Relaxed point defects in MgGaAlO4 (P4122)

Each is one defect in a periodic cell, named by the atoms that it adds and removes. Nearby atoms may have rearranged, and its site needn't be the most stable one. Unless it was free, the lattice is the bulk crystal's, which may come from another functional.

O in place of one Al atom (Al15Ga16Mg16O65, charge -5), loosely relaxed in r2SCAN:
112
Lattice="5.7693 5.7693 -8.1072 5.7693 -5.7693 -8.1072 -5.7693 5.7693 -8.1072" pbc="T T T"
O 4.227 3.013 -20.413
Mg 5.753 4.372 -20.275
O 4.225 5.699 -20.285
O 7.267 2.999 -20.115
O 2.815 4.27 -18.384
O 2.785 1.543 -18.311
O 5.873 1.571 -18.272
Al 1.502 2.837 -18.206
Al 7.181 2.927 -18.243
O 5.872 4.288 -18.24
Mg 1.446 5.749 -18.243
O 8.56 1.628 -18.141
O 2.811 7.259 -18.149
Ga 4.295 4.278 -17.21
O 1.376 2.905 -16.383
O 1.541 8.492 -16.386
O 7.301 2.903 -16.347
O 7.437 0.304 -16.209
O 9.87 0.303 -16.224
Mg 0.028 1.468 -16.214
Mg 5.74 1.469 -16.218
Al 8.654 1.578 -16.216
O 1.53 5.882 -16.201
O 4.238 5.881 -16.232
Al 2.884 7.194 -16.215
O 4.393 2.905 -16.051
Ga 1.473 4.278 -15.224
Mg 4.108 -0.04 -14.502
Mg 10.102 0.02 -14.255
O 8.747 1.627 -14.291
O 2.956 7.259 -14.281
O 5.631 1.521 -14.165
O -0.106 1.572 -14.16
Al 4.265 2.839 -14.228
Al -1.413 2.927 -14.189
O -0.103 4.289 -14.193
O 5.672 4.272 -14.181
Mg 4.322 5.75 -14.19
Mg -1.43 5.817 -14.197
O -0.103 7.319 -14.17
O 8.683 -1.469 -14.104
O 2.983 1.544 -14.122
O -0.098 9.996 -14.134
O 2.952 4.271 -14.048
Ga 1.479 1.49 -13.158
Ga 7.208 1.458 -13.225
Ga 1.458 7.268 -13.15
O -1.499 2.998 -12.317
O 4.254 3.013 -12.289
O 4.216 -2.82 -12.211
Al 8.621 -1.407 -12.213
O 7.29 -0.084 -12.18
Mg 0.016 4.371 -12.158
Mg 5.801 4.366 -12.194
O -1.503 5.683 -12.186
Al 2.88 -1.404 -12.139
Mg 5.736 -1.403 -12.13
O 1.502 -0.086 -12.139
O 4.211 -0.104 -12.104
O 7.321 2.949 -12.113
Al 2.917 4.363 -12.113
O 1.543 5.698 -12.148
O 4.247 5.685 -12.144
O 7.283 -2.755 -12.037
O 1.541 3.013 -12.02
Ga -1.46 1.498 -11.174
Ga 4.306 1.504 -11.184
Ga -1.48 7.259 -11.168
O -2.931 4.141 -10.372
O 5.881 4.103 -10.301
O 5.905 -4.247 -10.16
O 2.785 -1.468 -10.237
O 0.102 1.549 -10.155
O 5.885 1.48 -10.177
Al 7.21 2.857 -10.203
O 0.098 4.227 -10.192
O 2.855 4.301 -10.222
O 5.865 -1.499 -10.143
Mg 1.429 0.048 -10.128
Al 1.436 2.959 -10.127
Mg 1.436 5.79 -10.071
O 2.798 1.577 -10.007
Mg -4.107 5.731 -9.821
Ga 4.325 -1.396 -9.137
Ga -1.548 4.341 -9.015
Ga 4.593 4.499 -9.003
O -5.279 5.355 -8.27
O 1.493 2.863 -8.235
O 1.534 0.177 -8.089
O 4.234 0.178 -8.129
Mg -0.011 1.469 -8.097
Al 2.883 1.546 -8.109
Mg 5.779 1.469 -8.121
O -2.885 5.317 -8.109
O 4.238 -2.866 -7.978
O 4.274 2.862 -7.983
O -1.542 2.723 -7.939
O -0.492 5.355 -7.95
Ga -4.223 4.343 -7.203
Ga 1.174 4.5 -7.215
Ga 1.443 -1.396 -7.08
O 2.97 1.577 -6.211
Al 4.332 2.959 -6.091
O 2.984 -1.468 -5.98
O -0.117 1.481 -6.04
Al -1.443 2.856 -6.015
O -0.116 4.106 -5.917
O -2.841 4.139 -5.844
Ga 1.462 1.504 -5.033
Al 2.888 -1.405 -4.078
O 1.557 -0.105 -4.115
Ga -1.44 1.457 -2.993

O in place of one Al atom (Al15Ga16Mg16O65, charge +2, atomic moments summing to 2.6 μB), loosely relaxed in r2SCAN:
112
Lattice="5.7693 5.7693 -8.1072 5.7693 -5.7693 -8.1072 -5.7693 5.7693 -8.1072" pbc="T T T"
Mg 5.768 4.338 -20.263
O 4.227 5.639 -20.241
O 7.302 2.975 -20.149
Ga 4.296 7.219 -19.275
O 2.788 4.205 -18.357
O 5.913 1.554 -18.237
Al 7.24 2.906 -18.244
O 5.891 4.249 -18.234
O 8.597 1.54 -18.116
O 2.793 7.301 -18.13
Ga 4.313 4.411 -17.289
O 3.205 1.092 -16.695
O 1.419 2.924 -16.361
O 1.515 8.531 -16.351
O 7.33 2.828 -16.342
O 7.294 0.133 -16.194
O 10.025 0.113 -16.223
Al 8.676 1.44 -16.214
Mg 0.04 1.462 -16.173
Mg 5.82 1.513 -16.203
O 1.527 5.892 -16.207
O 4.236 5.917 -16.233
Al 2.87 7.196 -16.219
O 4.414 3.002 -16.021
Ga 1.452 4.364 -15.164
Ga 1.428 9.925 -15.125
O 8.73 1.528 -14.31
O 2.967 7.318 -14.317
Mg 4.288 0.027 -14.197
Mg 10.088 -0.005 -14.18
O -0.118 1.526 -14.153
O 5.622 1.53 -14.196
O 2.972 1.557 -14.157
Al -1.439 2.885 -14.18
Al 4.296 2.896 -14.153
O -0.12 4.241 -14.192
O 5.655 4.245 -14.235
Mg 4.329 5.794 -14.186
O -0.111 7.295 -14.151
O -0.141 9.987 -14.177
O 2.967 -1.509 -14.08
O 2.963 4.264 -14.05
Ga 7.212 1.451 -13.189
Ga 1.479 7.229 -13.173
Ga 1.408 1.477 -13.111
O 4.251 -2.78 -12.29
O -1.54 2.972 -12.276
O 4.229 2.978 -12.268
O -1.53 8.733 -12.277
Al 2.881 -1.425 -12.155
Mg 5.765 -1.419 -12.194
Al 8.644 -1.439 -12.162
O 1.52 -0.116 -12.171
O 4.221 -0.091 -12.16
O 7.289 -0.122 -12.182
Mg 0.008 4.327 -12.175
Mg 5.756 4.333 -12.166
O -1.527 5.635 -12.153
O 1.523 5.671 -12.163
O 7.267 2.962 -12.059
Al 2.881 4.361 -12.144
O 4.249 5.671 -12.141
O 7.306 -2.825 -11.997
O 1.523 2.993 -12.019
Ga -1.276 7.21 -11.27
Ga 4.29 1.466 -11.131
O 2.802 -1.51 -10.261
O -3.014 4.229 -10.28
O 0.092 1.55 -10.155
O 5.864 1.517 -10.154
Al 7.167 2.857 -10.154
O 2.794 4.252 -10.249
O 5.921 -4.232 -10.136
Al 7.134 -2.825 -10.111
O 5.844 -1.501 -10.117
Mg 1.431 0.017 -10.134
Mg 7.195 0.011 -10.142
Al 1.441 2.887 -10.13
O 5.851 4.218 -10.115
O 0.12 4.254 -10.129
Mg 1.459 5.782 -10.121
O 2.79 1.535 -10.005
O -2.836 7.124 -10.01
Ga -1.478 4.121 -9.279
Ga 4.276 -1.453 -9.096
Ga 4.282 4.3 -9.104
O -1.514 5.89 -8.336
O 1.521 2.812 -8.23
O 1.519 0.128 -8.095
O 4.224 0.116 -8.114
Mg 0.004 1.449 -8.105
Al 2.876 1.439 -8.102
Mg 5.751 1.42 -8.107
O -4.467 5.666 -8.128
O 4.254 -2.966 -7.975
O -1.543 2.807 -7.995
O 4.237 2.796 -7.975
Ga 1.486 -1.437 -7.108
Ga 1.463 4.319 -7.103
O 2.962 1.523 -6.194
Mg 4.329 -0.005 -6.089
O -0.11 1.555 -6.065
Al -1.433 2.894 -6.085
Al 4.317 2.872 -6.082
O -0.146 4.283 -6.147
O 2.966 -1.525 -5.958
O 2.952 4.228 -5.948
Ga 1.458 1.461 -5.069
Al 2.863 -1.447 -4.078
O 1.521 -0.115 -4.074
Ga -1.443 1.478 -3.039
Mg 1.378 -0.038 -2.05

O in place of one Al atom (Al15Ga16Mg16O65, charge -2, atomic moments summing to 0.9 μB), loosely relaxed in r2SCAN:
112
Lattice="5.7693 5.7693 -8.1072 5.7693 -5.7693 -8.1072 -5.7693 5.7693 -8.1072" pbc="T T T"
Mg 4.338 5.779 -22.308
O 4.231 2.988 -20.406
Mg 5.754 4.334 -20.257
O 4.229 5.662 -20.273
O 7.299 2.982 -20.138
Ga 4.3 7.216 -19.276
O 2.717 1.577 -18.353
O 2.8 4.297 -18.39
O 5.914 1.58 -18.31
Al 1.471 2.89 -18.19
Al 7.206 2.911 -18.243
O 5.882 4.269 -18.235
O 8.57 1.547 -18.112
O 2.8 7.303 -18.131
Ga 4.288 4.314 -17.223
O 1.369 2.968 -16.382
O 7.324 2.837 -16.339
O 1.531 8.541 -16.345
O 10.004 0.14 -16.223
O 7.27 0.158 -16.196
Mg 0.112 1.489 -16.173
Al 8.665 1.456 -16.217
Mg 5.739 1.59 -16.23
O 1.521 5.908 -16.198
O 4.235 5.909 -16.228
Al 2.874 7.183 -16.212
O 4.384 2.97 -16.044
Ga 1.464 4.309 -15.205
Ga 7.206 4.323 -15.185
Ga 1.436 10.014 -15.168
O 8.728 1.543 -14.313
O 2.961 7.303 -14.301
O 5.63 1.523 -14.2
Al -1.429 2.897 -14.188
Al 4.251 2.897 -14.238
O -0.12 4.26 -14.18
O 5.672 4.276 -14.153
Mg -1.435 5.777 -14.174
Mg 4.338 5.782 -14.179
O -0.109 7.305 -14.165
Al -1.447 8.66 -14.174
O -0.14 9.99 -14.174
O 8.715 -1.508 -14.084
Mg 4.207 0.086 -14.113
O -0.129 1.544 -14.134
O 2.989 1.592 -14.089
O 2.922 -1.566 -14.005
O 2.952 4.305 -14.037
Ga 1.466 1.482 -13.161
Ga 7.199 1.477 -13.206
Ga 1.46 7.237 -13.155
O 4.239 -2.784 -12.278
O -1.537 2.974 -12.277
Mg 5.755 -1.406 -12.175
Al 8.635 -1.425 -12.169
O 1.506 -0.11 -12.152
O 7.287 -0.082 -12.198
O 4.258 3.027 -12.249
Mg 0.008 4.338 -12.17
O 1.526 5.673 -12.154
O 7.257 -2.732 -12.085
Al 2.871 -1.425 -12.134
O 4.222 -0.107 -12.106
O 7.278 2.968 -12.059
Al 2.889 4.357 -12.148
Mg 5.763 4.363 -12.149
O -1.519 5.647 -12.142
O 4.23 5.692 -12.131
O 1.527 2.995 -12.009
Ga 4.295 1.499 -11.169
Ga -1.492 7.237 -11.121
O -2.996 4.206 -10.301
O 2.802 -1.515 -10.241
O 5.854 -1.49 -10.171
O 5.866 1.538 -10.154
O 2.806 4.266 -10.232
O 5.868 -4.225 -10.142
Mg 1.429 0.008 -10.129
Mg 7.189 0.004 -10.14
O 0.098 1.537 -10.147
Al 1.454 2.886 -10.137
Al 7.178 2.886 -10.15
O 0.147 4.197 -10.144
O 5.882 4.242 -10.13
Mg -4.27 5.822 -10.069
Mg 1.418 5.791 -10.119
O 2.798 1.538 -10.001
Ga -1.47 4.108 -9.268
Ga 4.338 -1.463 -9.117
Ga 4.333 4.342 -9.111
O -1.304 6 -8.825
O 1.52 2.814 -8.221
O 1.528 0.128 -8.086
O 4.236 0.121 -8.115
Mg 0.002 1.43 -8.092
Al 2.885 1.443 -8.095
Mg 5.766 1.437 -8.106
O -4.457 5.707 -8.093
O 4.241 -2.958 -7.973
O -1.522 2.757 -7.989
O 4.244 2.811 -7.981
O -2.19 5.419 -7.869
Ga 1.428 4.347 -7.1
O 2.964 1.534 -6.195
O -0.109 1.562 -6.051
Al -1.451 2.901 -6.073
O -0.176 4.299 -6.137
O 2.966 -1.518 -5.96
Ga 1.463 1.487 -5.021
Al 2.868 -1.42 -4.072
O 1.523 -0.114 -4.081
Ga -1.449 1.487 -3.02

O in place of one Al atom (Al15Ga16Mg16O65, charge -4, atomic moments summing to 0.9 μB), loosely relaxed in r2SCAN:
112
Lattice="5.7693 5.7693 -8.1072 5.7693 -5.7693 -8.1072 -5.7693 5.7693 -8.1072" pbc="T T T"
O 4.232 3.007 -20.418
Mg 5.759 4.359 -20.269
O 4.234 5.689 -20.288
O 7.28 2.989 -20.119
O 2.817 4.283 -18.391
O 2.777 1.552 -18.318
O 5.877 1.571 -18.278
Al 1.507 2.858 -18.205
Al 7.187 2.915 -18.244
O 5.878 4.279 -18.237
O 8.558 1.59 -18.127
O 2.809 7.275 -18.147
Ga 4.294 4.3 -17.215
O 1.386 2.94 -16.387
O 1.537 8.515 -16.373
O 7.303 2.865 -16.343
O 7.395 0.222 -16.196
O 9.912 0.221 -16.236
Mg 0.054 1.522 -16.206
Mg 5.714 1.522 -16.227
Al 8.653 1.521 -16.216
O 1.53 5.898 -16.202
O 4.238 5.898 -16.231
Mg 0.01 7.232 -16.226
Al 2.884 7.202 -16.216
O 4.382 2.94 -16.046
Ga 1.474 4.299 -15.217
Mg 4.176 -0.002 -14.384
O 8.749 1.59 -14.306
O 2.959 7.275 -14.285
Mg 10.129 0.011 -14.246
O 5.639 1.542 -14.164
O -0.109 1.571 -14.155
Al -1.419 2.916 -14.188
Al 4.261 2.859 -14.228
O -0.11 4.28 -14.196
O 5.672 4.281 -14.174
Mg -1.431 5.803 -14.196
Mg 4.326 5.762 -14.187
O -0.104 7.31 -14.171
Al -1.433 8.703 -14.197
O 8.696 -1.484 -14.1
O 2.991 1.552 -14.116
O -0.098 9.982 -14.143
O 2.951 4.283 -14.042
Ga 1.48 1.486 -13.161
Ga 7.211 1.466 -13.219
Ga 1.459 7.256 -13.15
O -1.512 2.989 -12.314
O 4.254 3.02 -12.274
O 4.231 -2.811 -12.227
Al 8.631 -1.408 -12.199
O 7.297 -0.082 -12.187
Mg 0.009 4.358 -12.163
Mg 5.789 4.363 -12.185
O -1.509 5.674 -12.182
O 7.284 -2.749 -12.05
Al 2.884 -1.411 -12.135
Mg 5.749 -1.406 -12.14
O 1.508 -0.094 -12.144
O 4.221 -0.104 -12.121
O 7.306 2.958 -12.098
Al 2.906 4.361 -12.126
O 1.535 5.688 -12.144
O 4.241 5.687 -12.138
O 1.536 3.007 -12.015
Ga -1.461 1.487 -11.175
Ga 4.303 1.497 -11.187
Ga -1.481 7.255 -11.165
O -2.947 4.159 -10.369
O 5.886 4.161 -10.251
O 5.898 -4.227 -10.162
O 2.792 -1.486 -10.238
O 5.865 -1.489 -10.151
O 0.102 1.541 -10.154
O 5.88 1.507 -10.175
Al 7.207 2.869 -10.187
O 0.097 4.213 -10.182
O 2.841 4.286 -10.226
Mg 1.429 0.034 -10.13
Mg 7.211 -0.008 -10.138
Al 1.431 2.934 -10.128
Mg 1.408 5.78 -10.08
O 2.798 1.564 -10.007
Mg -4.178 5.767 -9.942
Ga 4.329 -1.417 -9.132
Ga -1.54 4.316 -9.077
Ga 4.481 4.435 -9.071
O 1.499 2.849 -8.227
O -5.102 5.486 -8.208
O 1.531 0.16 -8.09
O 4.236 0.16 -8.128
Mg -0.011 1.462 -8.099
Al 2.884 1.51 -8.109
O -2.885 5.341 -8.109
O 4.234 -2.905 -7.982
O -1.538 2.746 -7.952
O 4.269 2.849 -7.99
O -0.668 5.486 -8.009
Ga 1.438 -1.417 -7.085
Ga -4.23 4.315 -7.141
Ga 1.285 4.436 -7.148
O 2.97 1.564 -6.211
O 2.976 -1.486 -5.98
O -0.112 1.507 -6.043
Al -1.439 2.869 -6.031
O -0.118 4.161 -5.966
O -2.823 4.159 -5.848
Ga 1.464 1.497 -5.03
Al 2.884 -1.412 -4.083
O 1.547 -0.105 -4.096
Ga -1.443 1.467 -2.999

Mg in place of one O atom (Al16Ga16Mg17O63, charge +2), loosely relaxed in r2SCAN:
112
Lattice="5.7693 5.7693 -8.1072 5.7693 -5.7693 -8.1072 -5.7693 5.7693 -8.1072" pbc="T T T"
Mg 5.753 4.287 -20.283
Al 2.896 4.359 -20.263
O 4.26 5.629 -20.266
O 7.299 2.984 -20.154
O 5.891 1.532 -18.275
Al 7.22 2.87 -18.253
O 2.809 4.253 -18.347
O 5.893 4.246 -18.228
O 2.819 1.533 -18.119
O 8.582 1.528 -18.136
Ga 4.457 6.889 -18.135
O 2.691 7.282 -17.992
Ga 4.313 4.194 -17.247
O 7.312 2.802 -16.357
O 4.286 0.087 -16.256
O 10.035 0.125 -16.252
Al 2.93 1.41 -16.256
O 1.561 2.79 -16.329
O 4.263 5.911 -16.344
O 1.479 8.599 -16.298
O 1.555 0.127 -16.182
O 7.326 0.099 -16.223
Mg 0.025 1.443 -16.222
Mg 5.81 1.418 -16.219
Al 8.674 1.435 -16.239
O 1.504 5.887 -16.154
O 4.289 2.77 -16.097
Al 2.748 7.25 -16.105
Ga 1.457 4.297 -15.211
Ga 7.217 4.304 -15.228
O 3.094 1.51 -14.371
Mg 10.07 -0.046 -14.256
O 8.779 1.538 -14.337
O 2.966 7.296 -14.279
Mg 4.409 -0.014 -14.209
O 5.725 1.536 -14.168
Al 4.407 2.879 -14.2
O -0.117 4.264 -14.249
O 5.648 4.264 -14.229
Mg 4.319 5.768 -14.163
O -0.125 7.307 -14.171
O -0.122 10.009 -14.212
O 2.971 -1.509 -14.058
O -0.047 1.523 -14.122
O 2.972 4.22 -14.073
Ga 1.687 1.448 -13.284
Ga 1.431 7.231 -13.159
Ga 7.302 1.468 -13.146
O -1.52 3.075 -12.401
O 4.241 -2.782 -12.266
O 4.215 2.967 -12.297
O -1.537 8.73 -12.288
Al 2.891 -1.435 -12.162
Mg 5.779 -1.428 -12.151
O 4.212 -0.095 -12.155
O 7.303 -0.111 -12.168
O 1.464 -0.039 -12.162
Mg -0.502 1.495 -12.218
Al -2.868 4.326 -12.168
Mg 5.789 4.342 -12.164
Mg -0.018 4.379 -12.192
Al 2.914 4.371 -12.185
O 1.535 5.637 -12.189
O -1.529 5.68 -12.153
O 4.251 5.661 -12.15
O 7.307 -2.782 -12.02
O 1.43 2.861 -12.01
O 7.302 2.978 -12.032
Ga 4.31 1.468 -11.152
Ga -1.46 7.232 -11.159
O 2.81 -1.53 -10.27
O 2.848 4.278 -10.288
O 5.898 -4.24 -10.155
O -2.956 4.227 -10.249
Mg 1.443 5.788 -10.153
Al 7.208 -2.886 -10.132
O 5.888 -1.53 -10.11
Mg 1.497 -0.06 -10.103
Mg 7.177 -0.002 -10.121
O 5.852 1.541 -10.14
Al 7.196 2.894 -10.133
Al 1.58 3.009 -10.101
O 0.141 4.167 -10.13
O 5.896 4.247 -10.123
Mg -4.314 5.767 -10.135
O 2.734 1.54 -10.027
Ga 4.321 -1.458 -9.133
Ga -1.454 4.289 -9.138
Ga 4.353 4.321 -9.118
O 1.512 2.802 -8.252
O 1.502 0.135 -8.113
O 4.212 0.12 -8.147
Al 2.891 1.433 -8.104
Mg 5.733 1.441 -8.108
O 4.264 -2.969 -8.012
O -1.516 2.748 -7.994
O 4.214 2.808 -7.998
Mg 0.101 1.475 -7.854
Ga -4.317 4.332 -7.08
Ga 1.469 4.329 -7.084
Al 4.283 -2.788 -6.155
O 2.942 1.539 -6.215
Mg 4.316 0.022 -6.085
Al 4.322 2.884 -6.079
O -0.103 4.212 -6.102
O 2.934 -1.479 -6.008
O -0.128 1.522 -5.959
Al -1.442 2.89 -6.029
O 2.961 4.238 -5.966
Ga 1.491 1.466 -5.001
O 1.546 -0.119 -4.056
Ga -1.439 1.464 -3.041

Mg in place of one O atom (Al16Ga16Mg17O63, charge +4), loosely relaxed in r2SCAN:
112
Lattice="5.7693 5.7693 -8.1072 5.7693 -5.7693 -8.1072 -5.7693 5.7693 -8.1072" pbc="T T T"
O 4.253 2.985 -20.363
Al 2.899 4.275 -20.249
Mg 5.787 4.28 -20.25
O 4.246 5.752 -20.221
O 7.325 2.994 -20.144
Ga 3.074 7.181 -19.759
O 2.798 4.293 -18.372
O 5.911 1.537 -18.298
Al 7.239 2.868 -18.251
O 2.803 1.541 -18.155
O 5.931 4.301 -18.223
O 8.593 1.52 -18.129
Mg 1.36 5.739 -18.093
Al 1.37 8.679 -18.111
O 2.676 7.297 -18.017
Ga 4.322 4.358 -17.254
O 4.266 0.095 -16.319
Al 2.926 1.438 -16.3
Mg 5.764 1.444 -16.298
Al 8.686 1.429 -16.255
O 1.541 2.803 -16.334
O 7.328 2.8 -16.336
O 1.51 8.582 -16.262
O 1.553 0.12 -16.187
O 7.32 0.107 -16.2
O 10.044 0.128 -16.227
Mg 0.039 1.436 -16.223
O 4.263 2.837 -16.158
O 4.297 5.931 -16.246
Al 2.889 7.207 -16.16
O 1.529 5.885 -16.114
Mg -0.004 7.205 -16.144
Ga 1.461 4.293 -15.183
O 3.085 1.526 -14.426
Mg 4.349 -0.039 -14.269
Mg 10.113 -0.046 -14.251
O 5.59 1.525 -14.292
O 8.768 1.513 -14.297
Al 4.354 2.924 -14.262
O 2.992 7.302 -14.279
O -0.107 4.21 -14.164
O 5.688 4.221 -14.194
Mg -1.421 5.769 -14.153
Mg 4.353 5.775 -14.172
Al -1.421 8.649 -14.157
O -0.106 10.018 -14.166
O -0.049 1.51 -14.063
O 2.971 4.216 -14.051
O -0.114 7.297 -14.117
O 2.962 -1.491 -14.031
O 8.742 -1.516 -14.032
Ga 7.111 1.483 -13.424
Ga 1.725 1.454 -13.32
Ga 1.479 7.227 -13.159
O 4.271 -2.782 -12.269
O -1.536 2.853 -12.253
O 4.22 2.957 -12.301
O 4.207 -0.076 -12.163
O 7.416 0.057 -12.157
Mg 5.779 4.328 -12.157
Al 2.96 4.406 -12.177
O 1.551 5.62 -12.169
O 4.284 5.671 -12.155
Al 2.934 -1.471 -12.148
Mg 5.77 -1.404 -12.142
O 1.412 0.042 -12.079
O 7.388 2.829 -12.053
Mg 0.019 4.344 -12.144
Al -2.875 4.379 -12.141
O -1.503 5.622 -12.104
O 7.294 -2.755 -12.03
Mg -0.189 1.417 -12.019
O 1.414 2.795 -11.945
Ga 4.31 1.472 -11.137
Ga -1.448 7.225 -11.147
O 2.874 -1.573 -10.26
O -2.983 4.196 -10.263
O 2.893 4.308 -10.275
O 5.902 -4.233 -10.155
Al 7.204 -2.879 -10.132
O 5.885 -1.524 -10.119
O 5.835 1.541 -10.096
O 0.152 4.068 -10.113
O 5.893 4.239 -10.128
Mg -4.324 5.774 -10.132
Mg 1.456 5.793 -10.145
Mg 1.643 -0.136 -10.026
O 2.75 1.537 -9.981
Al 1.686 3.046 -10.046
Ga 4.351 -1.474 -9.09
Ga -1.466 4.255 -9.136
Ga 4.376 4.326 -9.08
O 1.521 2.783 -8.229
O 1.52 0.138 -8.078
O 4.229 0.1 -8.096
O 4.279 -2.988 -7.973
Al 2.907 1.429 -8.044
O -1.495 2.785 -7.961
O 4.232 2.812 -7.959
Mg 0.038 1.452 -7.891
Ga 1.483 -1.463 -7.091
Ga -4.306 4.327 -7.066
Ga 1.472 4.317 -7.072
O 2.973 1.529 -6.165
Al 4.34 -2.854 -6.124
O -0.086 4.259 -6.069
O -0.1 1.54 -5.97
Al -1.425 2.887 -6.034
O 2.981 -1.544 -5.929
Ga 1.48 1.468 -5.006
O 1.54 -0.139 -4.06
Ga -1.429 1.47 -3.042

Mg in place of one O atom (Al16Ga16Mg17O63, charge +3, atomic moments summing to 0.3 μB), loosely relaxed in r2SCAN:
112
Lattice="5.7693 5.7693 -8.1072 5.7693 -5.7693 -8.1072 -5.7693 5.7693 -8.1072" pbc="T T T"
O 4.257 2.985 -20.36
Al 2.907 4.28 -20.251
Mg 5.793 4.288 -20.251
O 4.256 5.749 -20.224
O 7.328 2.994 -20.142
Ga 3.102 7.182 -19.757
O 2.791 4.287 -18.374
O 5.916 1.535 -18.295
O 2.801 1.539 -18.153
Al 7.237 2.881 -18.248
O 5.924 4.279 -18.224
O 8.593 1.526 -18.126
Mg 1.357 5.739 -18.1
Al 1.369 8.677 -18.117
O 2.671 7.295 -18.021
Ga 4.322 4.358 -17.255
O 4.258 0.098 -16.314
Al 2.92 1.439 -16.292
Mg 5.763 1.442 -16.297
O 1.535 2.803 -16.334
O 7.328 2.799 -16.332
O 1.508 8.581 -16.266
O 1.544 0.121 -16.185
O 7.321 0.116 -16.191
O 10.037 0.119 -16.225
Mg 0.027 1.435 -16.225
Al 8.683 1.43 -16.247
O 4.258 2.832 -16.156
O 4.269 5.91 -16.231
Al 2.888 7.203 -16.163
O 1.522 5.885 -16.119
Mg -0.003 7.206 -16.145
Ga 1.466 4.297 -15.181
O 3.067 1.527 -14.416
Mg 4.343 -0.035 -14.264
O 5.59 1.523 -14.291
O 8.764 1.514 -14.292
Al 4.348 2.92 -14.256
O 2.994 7.303 -14.284
Mg 10.123 -0.037 -14.231
Al -1.416 2.904 -14.211
O -0.101 4.212 -14.163
O 5.691 4.216 -14.193
Mg -1.416 5.767 -14.154
Mg 4.362 5.777 -14.179
Al -1.416 8.65 -14.156
O -0.101 10.016 -14.165
O -0.071 1.511 -14.054
O 2.978 4.22 -14.055
O -0.107 7.299 -14.113
O 2.969 -1.497 -14.041
O 8.749 -1.512 -14.028
Ga 7.109 1.482 -13.414
Ga 1.675 1.456 -13.33
Ga 1.488 7.229 -13.155
O 4.267 -2.783 -12.277
O 4.241 2.954 -12.306
Al 2.922 -1.444 -12.151
O 4.231 -0.081 -12.169
O 7.419 0.055 -12.156
O -1.524 2.858 -12.246
Mg 5.775 4.327 -12.158
Al 2.939 4.37 -12.168
O 1.558 5.629 -12.172
O 4.272 5.661 -12.151
Mg 5.768 -1.41 -12.148
O 1.458 0.004 -12.126
O 7.39 2.831 -12.052
Al -2.872 4.376 -12.143
Mg 0.027 4.353 -12.143
O -1.507 5.627 -12.107
O 7.295 -2.759 -12.036
O 1.465 2.847 -12.003
Mg -0.14 1.428 -11.772
Ga 4.318 1.469 -11.141
Ga -1.443 7.226 -11.143
O 2.849 -1.536 -10.255
O -2.989 4.203 -10.265
O 2.856 4.257 -10.267
O 5.894 -4.235 -10.157
Al 7.199 -2.883 -10.135
O 5.878 -1.528 -10.121
O 5.846 1.539 -10.098
Al 1.6 2.957 -10.054
O 0.156 4.145 -10.116
O 5.885 4.238 -10.127
Mg 1.459 5.775 -10.139
Mg 1.575 -0.066 -10.031
O 2.818 1.533 -9.972
Ga 4.334 -1.467 -9.092
Ga -1.457 4.261 -9.148
Ga 4.346 4.312 -9.091
O 1.547 2.796 -8.207
O 1.543 0.128 -8.056
O 4.245 0.098 -8.085
O 4.274 -2.985 -7.967
Mg 0.024 1.448 -8.024
Al 2.913 1.431 -8.048
O -1.509 2.794 -7.973
O 4.247 2.812 -7.949
Ga 1.49 -1.462 -7.086
Ga -4.303 4.324 -7.067
Ga 1.481 4.315 -7.076
O 2.985 1.529 -6.159
Al -1.416 2.886 -6.055
O -0.083 4.263 -6.075
O -0.094 1.542 -6.031
O 2.99 -1.55 -5.923
Ga 1.468 1.467 -5.036
O 1.536 -0.136 -4.067
Ga -1.439 1.468 -3.05
Mg 1.438 0.005 -2.027
